Relaxed structures: Tl3Sn on amorphous Al2O3

The learned potential PET-MAD made the oxide and the electrode by melting and quenching. DFT then relaxed the atoms toward forces of 0.1 eV/Å.

A periodic stack of oxide and electrode (Al58O87Sn11Tl32), relaxed in r2SCAN:
188
Lattice="10.5 0 0 0 10.5 0 0 0 28.3983" pbc="T T T"
O 7.046 8.874 0.011
Al 0.661 0.744 0.058
Al 8.884 9.036 0.051
O 6.436 3.783 0.248
O 9.192 4.854 0.308
O 3.736 4.569 0.353
Al 3.01 6.268 0.386
O 4.288 1.655 0.544
O 6.464 6.262 0.505
Al 6.049 2.095 0.578
O 2.016 10.19 0.833
Al 3.118 2.959 0.862
Al 3.815 10.399 0.857
Al 7.562 4.995 1.115
O 1.336 6.316 1.096
Al 1.368 8.348 1.115
Al 5.897 7.913 1.235
O 10.07 8.549 1.367
Al 10.338 5.549 1.499
O 4.227 7.055 1.561
O 0.032 1.401 1.718
O 5.193 9.751 1.799
O 6.454 1.708 2.225
O 9.023 6.435 2.302
O 8.321 10.026 2.502
O 2.629 2.754 2.559
O 0.46 4.363 2.621
Al 0.832 2.644 2.686
O 6.877 7.91 2.682
O 2.185 8.226 2.732
O 7.594 4.389 2.752
Al 8.743 8.259 2.783
Al 6.575 10.471 2.777
Al 9.546 0.716 3.232
Al 3.493 6.975 3.212
Al 6.902 2.957 3.575
O 2.923 5.342 3.632
Al 8.307 5.758 3.85
O 8.181 1.695 4.002
O 0.232 1.856 4.114
O 5.12 3.233 4.109
Al 3.314 3.519 4.125
Al 1.071 5.245 4.223
Al 1.32 8.714 4.17
O 10.405 9.77 4.189
O 6.237 9.845 4.369
O 8.621 7.634 4.466
O 4.469 7.695 4.539
Al 6.351 7.934 4.459
O 6.658 6.108 4.633
O 9.766 5.162 4.72
O 1.164 7.029 4.802
O 1.702 3.76 5.073
O 7.379 3.601 5.327
O 2.403 9.547 5.27
O 3.569 2.022 5.647
Al 0.663 2.437 5.71
Al 8.179 1.987 5.816
Al 5.208 2.713 5.899
Al 6.667 5.064 6.048
Al 3.661 8.462 5.958
Al 10.288 10.137 6.046
Al 6.258 10.161 6.126
O 8.769 0.38 6.285
O 6.413 1.448 6.287
Al 8.498 7.661 6.255
O 6.888 8.426 6.263
Al 2.946 0.514 6.373
O 1.097 0.869 6.463
O 9.662 3.034 6.483
Al 9.598 4.83 6.466
Al 1.039 7.135 6.647
O 4.502 9.908 6.555
O 5.281 4.274 6.731
O 10.153 8.408 6.674
O 8.153 5.896 6.776
O 2.688 7.526 7.04
O 0.409 5.65 7.2
Tl 3.817 5.496 8.472
Tl 7.056 9.731 9.416
Sn 3.043 1.107 9.463
Tl 10.49 1.713 9.813
Tl 6.771 6.292 9.778
Tl 3.944 8.438 9.989
Tl 5.21 3.396 10.641
Tl 1.939 4.134 10.667
Tl 9.635 5.504 10.722
Tl 1.47 7.288 11.386
Tl 9.453 9.409 11.424
Sn 5.188 0.549 11.631
Tl 7.894 1.929 11.565
Sn 1.737 10.488 11.893
Sn 6.418 8.283 12.213
Tl 4.292 5.906 12.309
Tl 7.394 4.845 12.717
Tl 0.079 2.868 13.007
Tl 3.223 2.536 13.4
Tl 9.355 7.173 13.616
Tl 3.755 9.13 13.678
Tl 7.768 10.328 14.273
Tl 2.099 6.67 14.578
Tl 6.053 2.613 14.923
Tl 0.371 10.176 15.167
Tl 5.225 5.88 15.463
Tl 1.121 3.982 15.889
Tl 8.201 5.139 16.05
Sn 3.128 0.846 16.226
Tl 9.116 2.274 16.151
Sn 7.444 8.109 16.675
Sn 10.373 7.232 16.784
Sn 4.227 8.515 16.88
Sn 6.136 0.411 17.116
Sn 3.968 3.574 17.2
Tl 2.655 6.194 17.814
Tl 9.126 10.332 17.962
Sn 1.314 2.05 18.295
Tl 1.672 9.368 18.388
Tl 6.941 3.307 18.486
Tl 6.045 6.419 18.838
Tl 9.929 4.61 18.86
Tl 4.237 1.228 19.615
O 3.642 8.961 21.308
O 0.261 2.824 21.501
O 6.634 7.641 21.45
O 1.756 5.494 21.712
O 0.73 10.157 21.787
Al 5.008 8.085 21.941
O 6.021 3.408 21.958
Al 0.012 1.26 22.137
O 4.574 6.22 22.11
O 9.61 7.585 22.134
Al 2.284 9.489 22.221
Al 0.589 6.664 22.343
O 8.998 0.435 22.416
Al 0.965 4.021 22.466
Al 5.844 5.017 22.53
Al 7.841 7.314 22.619
Al 3.229 5.33 22.859
O 1.73 7.885 22.916
Al 9.68 9.346 22.862
O 2.513 3.681 23.229
O 6.867 0.851 23.359
Al 6.045 2.362 23.369
O 7.23 5.779 23.442
O 5.277 9.119 23.403
O 0.131 5.321 23.542
O 8.081 8.687 23.698
O 2.576 10.458 23.725
Al 8.523 1.427 23.975
O 10.408 1.699 23.959
O 4.803 4.419 23.952
O 4.59 1.617 24.206
Al 6.842 9.829 24.218
O 7.508 3.06 24.345
O 0.113 9.548 24.381
Al 4.241 10.189 24.44
Al 3.399 2.849 24.518
O 3.115 6.173 24.475
Al 2.223 7.667 24.57
Al 1.098 0.587 24.845
Al 7.376 4.732 24.952
Al 0.021 5.699 25.262
O 8.264 0.366 25.42
O 2.07 1.989 25.397
O 3.3 8.752 25.408
Al 4.332 5.306 25.497
O 0.773 7.278 25.491
O 5.728 9.936 25.634
O 8.869 5.228 25.787
Al 10.497 8.91 26.021
O 3.419 3.89 26.055
O 6.028 5.051 26.155
O 0.683 4.54 26.488
Al 1.867 3.218 26.616
O 0.878 10.421 26.602
Al 8.44 1.109 26.99
O 9.252 2.581 26.966
Al 3.628 8.222 27.009
O 9.364 8.193 27.049
Al 9.515 4.211 27.116
O 4.192 6.465 27.124
Al 6.106 9.955 27.327
O 6.769 1.055 27.737
O 4.46 9.514 27.828
Al 5.451 5.16 27.913
O 2.336 7.862 28.077
O 9.384 0.199 28.17
O 1.718 2.449 28.218

A periodic stack of oxide and electrode (Al58O87Sn11Tl32), relaxed in r2SCAN:
188
Lattice="10.5 0 0 0 10.5 0 0 0 28.2435" pbc="T T T"
O 4.936 2.114 0.009
O 4.276 5.059 0.022
O 7.096 3.821 0.227
O 0.007 7.061 0.168
O 6.263 10.064 0.211
Al 6.135 8.353 0.377
Al 5.411 3.792 0.487
O 0.707 1.374 0.618
Al 0.921 3.14 0.793
O 7.836 7.84 0.807
Al 2.742 5.054 0.928
Al 6.041 1.03 1.02
O 0.81 9.268 1.173
O 4.68 8.097 1.305
Al 8.24 3.302 1.402
O 7.728 1.548 1.619
O 2.521 3.386 1.619
O 9.994 3.668 1.707
O 1.989 6.292 1.929
Al 0.617 7.548 1.892
Al 1.127 0.292 2.006
O 5.098 3.813 2.288
O 5.055 1.192 2.505
O 9.578 6.658 2.597
Al 7.982 7.473 2.614
Al 3.667 2.55 2.71
O 6.402 6.592 2.676
Al 8.428 0.422 2.8
O 2.631 0.765 2.75
O 7.938 4.347 2.787
Al 4.872 7.501 2.901
O 10.199 0.414 3.019
Al 6.287 4.865 3.11
O 7.833 9.257 3.069
Al 9.685 4.918 3.21
Al 4.119 0.032 3.441
O 3.981 6.203 3.708
Al 2.158 6.292 3.744
O 1.218 7.895 3.687
O 0.836 5.053 4.019
O 4.697 8.941 3.973
O 8.223 1.005 4.442
O 3.118 3.123 4.353
O 7.876 7.322 4.694
Al 10.196 0.556 4.816
O 6.322 4.896 4.844
Al 7.89 9.052 4.888
O 4.106 0.784 5.013
O 0.163 2.228 5.048
O 9.12 4.744 5.052
Al 0.51 8.508 5.246
O 9.51 9.483 5.324
O 1.29 10.174 5.423
Al 1.669 3.026 5.5
Al 7.758 5.816 5.551
Al 4.188 5.895 5.568
O 2.434 6.1 5.59
Al 4.162 2.497 5.743
Al 0.726 5.653 5.814
Al 7.277 1.194 5.922
Al 5.042 8.911 5.859
O 6.655 9.889 5.882
Al 2.793 0.244 6.147
O 5.918 2.317 6.108
Al 9.576 3.301 6.061
O 5.208 7.197 6.095
O 0.058 7.162 6.222
O 4.409 4.285 6.403
Al 6.166 4.053 6.454
O 2.632 1.978 6.6
O 0.656 4.076 6.595
O 8.47 2.183 6.753
O 3.726 9.484 6.83
O 7.389 5.088 7.104
Tl 2.546 8.262 8.929
Tl 6.392 6.831 8.999
Tl 9.492 7.116 9.939
Sn 2.95 0.762 10.35
Tl 7.487 4.198 10.263
Tl 6.126 1.45 10.805
Tl 1.838 3.632 10.755
Sn 0.188 10.133 10.859
Tl 4.829 8.835 11.024
Tl 4.38 5.495 11.258
Tl 7.754 9.491 11.356
Sn 1.589 6.683 11.576
Tl 9.694 2.29 11.865
Sn 9.601 5.203 12.5
Tl 6.938 6.713 12.737
Sn 2.306 9.409 12.757
Sn 3.714 2.098 12.924
Tl 6.451 3.552 13.249
Tl 9.849 8.325 13.517
Sn 8.159 0.819 13.963
Tl 5.448 9.998 13.967
Tl 2.024 4.475 14.075
Tl 4.07 7.023 14.326
Tl 0.76 1.037 14.687
Tl 9.515 3.871 15.301
Sn 3.653 1.375 15.89
Sn 7.305 7.231 15.867
Tl 4.495 4.344 15.973
Tl 2.103 8.706 16.045
Tl 6.634 2.109 16.275
Tl 8.918 9.799 16.447
Tl 10.377 6.58 16.453
Sn 5.047 9.159 16.991
Sn 7.482 4.805 17.525
Tl 1.565 3.623 17.552
Tl 9.336 2.062 17.919
Tl 4.548 6.496 18.166
Tl 2.821 0.286 18.63
Tl 0.415 8.818 18.733
Tl 6.387 0.648 18.945
Tl 4.562 3.328 19.041
Tl 7.708 8.186 19.042
Tl 9.858 5.431 19.391
O 3.858 7.269 21.103
O 9.226 2.625 21.331
O 2.258 4.614 21.265
O 5.569 9.839 21.326
Al 2.564 6.259 21.62
O 1.027 7.184 21.784
O 1.224 1.837 21.946
Al 4.386 8.716 21.895
O 6.324 2.359 21.974
Al 7.867 3.339 21.992
O 7.801 5.164 21.985
Al 9.262 6.341 21.991
O 2.818 9.709 21.978
O 0 10.08 22.146
Al 6.466 0.508 22.21
Al 1.261 8.863 22.22
Al 9.993 1.392 22.289
Al 2.079 3.325 22.333
O 3.595 2.251 22.372
O 8.582 7.881 22.38
O 8.188 0.414 22.505
Al 2.535 0.823 22.598
Al 5.01 3.1 22.89
Al 9.008 9.423 22.927
O 5.13 4.879 22.992
Al 6.84 5.148 23.459
O 2.742 6.216 23.45
O 9.982 5.915 23.645
O 4.74 8.172 23.615
O 5.727 0.281 23.822
O 7.607 3.56 23.851
O 10.1 2.067 24.042
Al 4.442 6.366 24.006
Al 1.118 6.716 23.961
O 1.166 8.475 23.962
O 2.06 3.453 24.175
O 1.951 0.542 24.253
O 6.403 6.34 24.612
O 4.971 2.874 24.701
O 9.434 9.697 24.653
Al 8.743 2.732 24.969
Al 5.144 9.373 24.995
Al 0.729 9.842 25.042
Al 5.912 1.43 25.143
Al 1.232 2.004 25.065
Al 3.454 3.713 25.308
Al 9.645 5.622 25.398
O 7.662 1.375 25.641
O 4.025 5.411 25.588
O 6.9 9.042 25.614
O 0.812 6.17 25.692
O 9.339 4.029 25.934
Al 7.016 7.295 25.912
Al 8.312 10.169 25.933
O 4.82 0.419 26.062
O 4.133 8.304 26.114
O 0.415 0.879 26.204
O 8.687 6.919 26.319
O 2.756 2.471 26.38
O 1.172 8.995 26.563
Al 4.309 6.476 27.029
Al 3.736 1.209 27.2
Al 2.808 8.777 27.173
O 5.984 7.058 27.322
Al 1.147 6.247 27.378
O 9.236 9.652 27.395
O 2.706 7.017 27.679
Al 0.594 10.369 27.689
Al 9.109 7.916 27.826
O 2.783 10.409 27.862
O 1.386 4.614 28.048

A periodic stack of oxide and electrode (Al58O87Sn11Tl32), relaxed in r2SCAN:
188
Lattice="10.5 0 0 0 10.5 0 0 0 29.0443" pbc="T T T"
Al 3.935 1.606 0.131
O 4.817 3.152 0.193
O 5.915 7.93 0.32
Al 9.488 5.685 0.41
Al 2.282 5.89 0.393
O 5.303 0.314 0.464
Al 4.644 9.184 0.564
O 8.931 3.974 0.71
Al 6.444 3.53 0.772
Al 9.937 9.964 0.754
Al 7.003 0.361 0.908
O 7.396 2.053 0.944
O 0.631 5.47 0.906
O 8.453 6.891 0.942
O 10.061 1.175 1.077
O 2.533 7.492 1.139
O 1.383 9.832 1.185
O 6.042 5.22 1.432
Al 1.441 1.299 1.492
Al 6.848 6.832 1.471
Al 9.079 2.496 1.804
O 3.253 1.618 1.924
O 2.783 4.961 1.961
O 9.748 9.069 2.283
O 4.282 9.204 2.312
O 0.59 2.915 2.428
Al 4.498 5.024 2.406
Al 1.086 4.637 2.458
O 7.035 10.033 2.531
Al 3.253 7.804 2.716
Al 0.89 9.438 2.914
O 4.518 6.644 3.177
O 7.147 7.439 3.159
Al 8.257 8.877 3.211
O 1.178 0.593 3.303
O 8.253 2.416 3.328
O 4.988 3.669 3.293
Al 3.95 2.298 3.41
Al 5.449 10.006 3.469
O 0.253 5.18 3.823
O 1.902 8.259 3.752
O 5.299 1.199 3.917
Al 0.946 2.141 4.054
Al 5.782 7.224 4.33
Al 6.967 1.989 4.439
O 2.523 2.921 4.404
O 9.124 9.244 4.71
O 5.434 8.852 4.75
O 10.343 1.749 5.337
O 2.556 6.048 5.351
O 7.556 0.723 5.487
Al 10.49 5.395 5.507
Al 1.871 7.631 5.524
Al 9.218 0.389 5.619
O 6.1 6.059 5.573
O 6.773 3.241 5.673
Al 2.63 4.329 5.699
O 0.171 7.142 5.902
O 8.847 5.139 6.112
O 0.958 4.089 6.342
Al 5.626 4.443 6.311
Al 9.473 8.371 6.264
O 4.051 3.954 6.537
O 2.129 9.04 6.465
Al 7.511 6.19 6.716
Al 8.07 3.672 6.853
O 8.005 7.79 6.92
O 10.013 9.925 6.93
Al 0.327 2.51 6.968
Tl 5.927 9.829 7.261
O 1.463 1.368 7.521
Al 1.256 10.161 7.469
O 9.226 2.688 7.589
O 6.857 4.793 7.619
Tl 2.183 6.19 9.691
Tl 5.322 7.229 9.736
Tl 1.893 9.289 9.994
Tl 4.426 3.972 10.197
Tl 6.863 1.894 10.334
Tl 9.008 4.359 10.554
Tl 3.131 1.374 11.172
Tl 8.083 7.055 11.569
Sn 6.276 9.586 11.657
Tl 9.903 1.855 12.03
Sn 1.558 4.161 11.961
Sn 3.587 8.438 12.134
Tl 0.72 7.111 12.656
Tl 4.681 5.637 12.832
Tl 9.34 9.549 12.792
Tl 5.775 2.172 13.505
Tl 1.779 0.309 13.749
Tl 8.133 4.638 13.89
Sn 0.423 3.232 14.691
Tl 4.87 9.957 14.661
Tl 7.363 7.642 14.911
Tl 2.497 5.523 15.508
Tl 7.866 0.596 15.666
Tl 1.452 8.509 15.729
Tl 3.439 2.495 15.834
Tl 5.699 4.605 15.951
Sn 9.983 6.005 16.221
Sn 4.628 7.505 16.55
Sn 0.343 0.989 16.862
Sn 8.441 3.36 16.955
Sn 9.195 8.777 17.353
Tl 3.282 10.346 17.592
Sn 6.379 9.565 18.005
Tl 1.095 3.86 18.067
Tl 5.712 2.047 18.398
Tl 7.56 6.067 18.427
Tl 1.543 7.343 18.765
Tl 4.207 4.63 18.99
Tl 8.809 1.216 19.317
Sn 4.687 7.584 19.594
Tl 1.301 0.339 20.295
O 9.26 5.746 20.575
Tl 5.542 10.34 20.856
O 0.1 2.823 21.533
Al 9.966 4.446 21.518
Al 9.952 7.033 21.529
O 0.633 8.31 21.565
O 4.149 3.85 21.941
O 0.569 5.663 22.254
O 2.749 1.156 22.516
O 8.668 7.928 22.477
O 8.829 0.665 22.571
O 6.597 5.994 22.604
Al 9.539 2.213 22.797
O 8.736 3.889 22.801
Al 5.087 5.023 22.794
Al 3.155 2.789 22.891
Al 1.332 8.55 23.106
Al 3.879 0.017 23.174
O 3.035 8.947 23.207
Al 8.983 9.579 23.182
Al 1.982 5.584 23.283
O 3.743 6.102 23.3
Al 7.226 7.464 23.542
Al 7.574 4.875 23.61
O 2.056 3.921 23.858
O 0.138 9.535 23.984
O 6.102 4.05 24.069
O 1.591 7.104 24.19
Al 3.829 7.661 24.191
O 5.592 7.934 24.184
O 7.66 9.216 24.335
O 3.998 2.497 24.441
O 9.867 2.226 24.589
O 8.054 6.214 24.717
O 4.538 10.346 24.856
Al 6.065 9.461 25.036
Al 5.584 2.749 25.183
O 6.963 1.713 25.531
Al 3.056 3.732 25.47
O 10.496 5.223 25.625
Al 0.115 3.449 25.686
Al 0.284 9.551 25.732
Al 8.663 1.524 25.774
O 2.707 5.47 25.901
Al 1.219 6.543 25.924
O 3.473 8.018 25.929
O 10.364 7.801 26.069
Al 9.067 6.488 26.178
O 1.683 2.826 26.278
O 4.631 3.666 26.417
O 1.739 10.291 26.395
O 9.305 10.413 26.354
Al 3.873 9.781 26.607
O 5.723 9.216 26.79
O 9.311 2.822 26.883
Al 3.556 6.568 27.048
O 5.362 6.299 27.134
O 7.965 7.75 27.082
Al 2.147 1.356 27.158
O 3.866 0.997 27.346
Al 6.27 7.716 27.557
Al 8.892 9.147 27.589
O 9.162 5.499 27.712
O 1.812 6.991 27.784
Al 5.063 4.511 27.868
Al 8.511 3.885 27.983
O 6.809 4.087 28.127
O 3.421 9.102 28.347
O 10.482 8.973 28.415
O 3.601 5.367 28.458
Al 1.759 8.57 28.85
O 2.033 1.697 28.875
O 8.228 9.976 29.025
